Relaxed surfaces of BePt (P4/mmm)

Miller indices refer to the conventional cell with roughly a = 2.7 Å, c = 2.9 Å. A slab's termination, or an adsorbate's site, needn't be the most stable one. Unless it was free, the lattice is the bulk crystal's, which may come from another functional.

A (101) slab (5 Be and 5 Pt atoms), relaxed in r2SCAN:
10
Lattice="2.7816 0 0 0 4.0457 0 0 0 22.2994" pbc="T T F"
Be 0 2.354 7.078
Pt 1.391 0.331 7.209
Be 0 0.331 9.086
Pt 1.391 2.354 9.186
Pt 1.391 0.331 11.15
Be 0 2.354 11.15
Pt 1.391 2.354 13.113
Be 0 0.332 13.213
Pt 1.391 0.332 15.09
Be 0 2.355 15.222

A (101) slab with H added as an adsorbate (20 Be, 1 H and 20 Pt atoms), relaxed in r2SCAN with the first 24 atoms held:
41
Lattice="5.5632 4.0457 0 -5.5632 4.0457 0 0 0 22.2994" pbc="T T F"
Be -2.782 2.354 5.828
Be 0 2.354 5.828
Be 2.782 2.354 5.828
Be 0 6.399 5.828
Pt -4.172 4.376 5.959
Pt -1.391 4.376 5.959
Pt 1.391 4.376 5.959
Pt 4.172 4.376 5.959
Be 0 0.331 7.836
Be -2.782 4.377 7.836
Be 0 4.377 7.836
Be 2.782 4.377 7.836
Pt -1.391 2.354 7.936
Pt 1.391 2.354 7.936
Pt -1.391 6.399 7.936
Pt 1.391 6.399 7.936
Be -2.782 2.354 9.9
Be 0 2.354 9.9
Be 2.782 2.354 9.9
Pt -4.172 4.377 9.9
Pt -1.391 4.377 9.9
Pt 1.391 4.377 9.9
Pt 4.172 4.377 9.9
Be 0 6.4 9.9
Pt -1.385 2.333 11.873
Pt 1.385 2.333 11.873
Pt -1.39 6.411 11.873
Pt 1.39 6.411 11.873
Be 0 0.323 11.976
Be -2.783 4.375 11.965
Be 0 4.373 11.963
Be 2.783 4.375 11.965
Pt -1.398 4.364 13.839
Pt 1.398 4.364 13.839
Pt -4.172 4.338 13.907
Pt 4.172 4.338 13.907
Be -2.785 2.336 13.977
Be 2.785 2.336 13.977
Be 0 2.39 13.955
Be 0 6.335 13.952
H 0 0.853 14.94

A (101) slab with H added as an adsorbate (20 Be, 1 H and 20 Pt atoms), relaxed in r2SCAN with the first 24 atoms held:
41
Lattice="5.5632 4.0457 0 -5.5632 4.0457 0 0 0 22.2994" pbc="T T F"
Be -2.782 2.354 5.828
Be 0 2.354 5.828
Be 2.782 2.354 5.828
Be 0 6.399 5.828
Pt -4.172 4.376 5.959
Pt -1.391 4.376 5.959
Pt 1.391 4.376 5.959
Pt 4.172 4.376 5.959
Be 0 0.331 7.836
Be -2.782 4.377 7.836
Be 0 4.377 7.836
Be 2.782 4.377 7.836
Pt -1.391 2.354 7.936
Pt 1.391 2.354 7.936
Pt -1.391 6.399 7.936
Pt 1.391 6.399 7.936
Be -2.782 2.354 9.9
Be 0 2.354 9.9
Be 2.782 2.354 9.9
Pt -4.172 4.377 9.9
Pt -1.391 4.377 9.9
Pt 1.391 4.377 9.9
Pt 4.172 4.377 9.9
Be 0 6.4 9.9
Pt 1.391 2.306 11.876
Pt -1.392 2.362 11.876
Pt -1.389 6.408 11.876
Pt 1.391 6.439 11.864
Be -0.026 0.333 11.959
Be -2.755 4.379 11.959
Be 0.014 4.379 11.96
Be 2.767 4.379 11.96
Pt -1.37 4.394 13.846
Pt 1.391 4.399 13.83
Pt 4.152 4.394 13.846
Pt -4.172 4.431 13.923
Be -2.807 2.378 13.952
Be 0.019 2.386 13.975
Be 2.763 2.386 13.975
Be 0.025 6.424 13.951
H -4.171 3.993 15.449

A (101) slab with S added as an adsorbate (20 Be, 20 Pt and 1 S atoms), relaxed in r2SCAN with the first 24 atoms held:
41
Lattice="5.5632 4.0457 0 -5.5632 4.0457 0 0 0 22.2994" pbc="T T F"
Be -2.782 2.354 5.828
Be 0 2.354 5.828
Be 2.782 2.354 5.828
Be 0 6.399 5.828
Pt -4.172 4.376 5.959
Pt -1.391 4.376 5.959
Pt 1.391 4.376 5.959
Pt 4.172 4.376 5.959
Be 0 0.331 7.836
Be -2.782 4.377 7.836
Be 0 4.377 7.836
Be 2.782 4.377 7.836
Pt -1.391 2.354 7.936
Pt 1.391 2.354 7.936
Pt -1.391 6.399 7.936
Pt 1.391 6.399 7.936
Be -2.782 2.354 9.9
Be 0 2.354 9.9
Be 2.782 2.354 9.9
Pt -4.172 4.377 9.9
Pt -1.391 4.377 9.9
Pt 1.391 4.377 9.9
Pt 4.172 4.377 9.9
Be 0 6.4 9.9
Pt 1.391 6.4 11.834
Be -0.006 0.327 11.937
Pt -1.403 2.354 11.861
Pt 1.391 2.354 11.946
Be -2.776 4.373 11.937
Be -0.005 4.38 11.937
Be 2.787 4.38 11.937
Pt -1.378 6.399 11.861
Pt -1.391 4.376 13.805
Pt 4.172 4.376 13.805
Be -0.01 2.353 13.941
Be 2.791 2.353 13.941
Pt -4.172 4.383 13.858
Pt 1.391 4.369 13.858
Be -2.551 2.353 14.096
Be -0.23 6.398 14.096
S 1.391 6.399 15.382

A (101) slab with S added as an adsorbate (20 Be, 20 Pt and 1 S atoms), relaxed in r2SCAN with the first 24 atoms held:
41
Lattice="5.5632 4.0457 0 -5.5632 4.0457 0 0 0 22.2994" pbc="T T F"
Be -2.782 2.354 5.828
Be 0 2.354 5.828
Be 2.782 2.354 5.828
Be 0 6.399 5.828
Pt -4.172 4.376 5.959
Pt -1.391 4.376 5.959
Pt 1.391 4.376 5.959
Pt 4.172 4.376 5.959
Be 0 0.331 7.836
Be -2.782 4.377 7.836
Be 0 4.377 7.836
Be 2.782 4.377 7.836
Pt -1.391 2.354 7.936
Pt 1.391 2.354 7.936
Pt -1.391 6.399 7.936
Pt 1.391 6.399 7.936
Be -2.782 2.354 9.9
Be 0 2.354 9.9
Be 2.782 2.354 9.9
Pt -4.172 4.377 9.9
Pt -1.391 4.377 9.9
Pt 1.391 4.377 9.9
Pt 4.172 4.377 9.9
Be 0 6.4 9.9
Pt 1.374 2.362 11.849
Pt -1.374 6.408 11.849
Be 0.001 0.366 11.948
Pt -1.41 2.422 11.907
Be -0.001 4.412 11.948
Be 2.782 4.411 11.946
Pt 1.41 6.468 11.907
Be -2.782 4.421 11.996
Pt 1.366 4.412 13.819
Pt 4.198 4.412 13.819
Be -0.024 2.445 13.937
Be 2.782 2.521 13.904
Pt -4.167 4.598 13.931
Pt -1.396 4.598 13.931
Be 0.024 6.491 13.937
Be -2.782 2.215 14.159
S -2.782 3.614 15.599
